Relaxed structures: Fm-3m Pd(100) on Pnnm CuSe2(101)

5 cells of Pd(100) on 1 of CuSe2(101), with [031] along [010]; the film is strained by +1.4% and +0.5% in the plane and −1.4% along its normal. The learned potential PET-MAD placed the film on the substrate, for up to three pairs of terminations. DFT then relaxed up to 6 Å on each side of the interface, with the rest of the substrate held and the rest of the film rigid, and the same atoms of each slab alone.

The interface (Cu8Pd30Se16), relaxed in r2SCAN+rVV10:
54
Lattice="6.1953 0 0 0 6.2471 0 0 0 34.56" pbc="T T F"
Se 0.744 2.771 6.579
Se 2.354 5.896 6.583
Cu 0.123 0.475 7.352
Cu 2.972 3.603 7.356
Se 3.843 1.189 7.587
Se 5.45 4.31 7.583
Se 0.748 0.565 9.719
Se 2.347 3.689 9.721
Cu 3.143 1.328 10.123
Cu 6.147 4.447 10.117
Se 5.468 2.075 10.739
Se 3.826 5.199 10.739
Se 2.391 1.458 12.636
Se 0.714 4.576 12.677
Cu 0.032 2.203 13.167
Cu 3.081 5.325 13.184
Se 3.833 2.95 13.74
Se 5.462 6.122 13.716
Se 2.403 5.487 15.646
Se 0.753 2.271 15.776
Cu 0.158 6.197 16.044
Cu 2.964 3.218 16.064
Se 5.425 4.056 16.584
Se 3.893 1.11 16.987
Pd 1.771 1.888 18.192
Pd 3.035 5.541 18.304
Pd 5.648 0.537 18.521
Pd 4.294 3.055 18.485
Pd 0.638 4.352 18.482
Pd 3.647 1.211 20.356
Pd 0.022 2.448 20.392
Pd 2.439 3.728 20.377
Pd 4.899 4.938 20.397
Pd 1.238 6.219 20.391
Pd 5.543 0.592 22.295
Pd 1.842 1.839 22.317
Pd 4.309 3.076 22.298
Pd 0.586 4.339 22.311
Pd 3.074 5.583 22.316
Pd 3.692 1.211 24.213
Pd 6.17 2.461 24.213
Pd 2.453 3.71 24.213
Pd 4.931 4.96 24.213
Pd 1.214 6.209 24.213
Pd 5.55 0.586 26.113
Pd 1.833 1.835 26.113
Pd 4.311 3.085 26.113
Pd 0.594 4.334 26.113
Pd 3.072 5.584 26.113
Pd 3.69 1.211 28.003
Pd 6.168 2.46 28.003
Pd 2.451 3.71 28.003
Pd 4.929 4.959 28.003
Pd 1.212 6.208 28.003

The strained slab of Fm-3m Pd(100) alone (Pd30), relaxed in r2SCAN+rVV10:
30
Lattice="6.1953 0 0 0 6.2471 0 0 0 23.04" pbc="T T F"
Pd 5.554 0.6 6.779
Pd 1.835 1.854 6.78
Pd 4.315 3.102 6.779
Pd 0.596 4.351 6.779
Pd 3.073 5.601 6.78
Pd 3.695 1.227 8.669
Pd 6.171 2.476 8.67
Pd 2.455 3.726 8.671
Pd 4.933 4.975 8.67
Pd 1.216 6.225 8.671
Pd 5.552 0.601 10.571
Pd 1.835 1.851 10.571
Pd 4.313 3.1 10.571
Pd 0.596 4.349 10.571
Pd 3.074 5.599 10.571
Pd 3.694 1.225 12.471
Pd 6.172 2.474 12.471
Pd 2.455 3.724 12.471
Pd 4.933 4.973 12.471
Pd 1.216 6.223 12.471
Pd 5.552 0.6 14.372
Pd 1.835 1.849 14.372
Pd 4.313 3.099 14.372
Pd 0.596 4.348 14.372
Pd 3.074 5.597 14.372
Pd 3.692 1.224 16.261
Pd 6.17 2.474 16.261
Pd 2.453 3.723 16.261
Pd 4.931 4.973 16.261
Pd 1.214 6.222 16.261
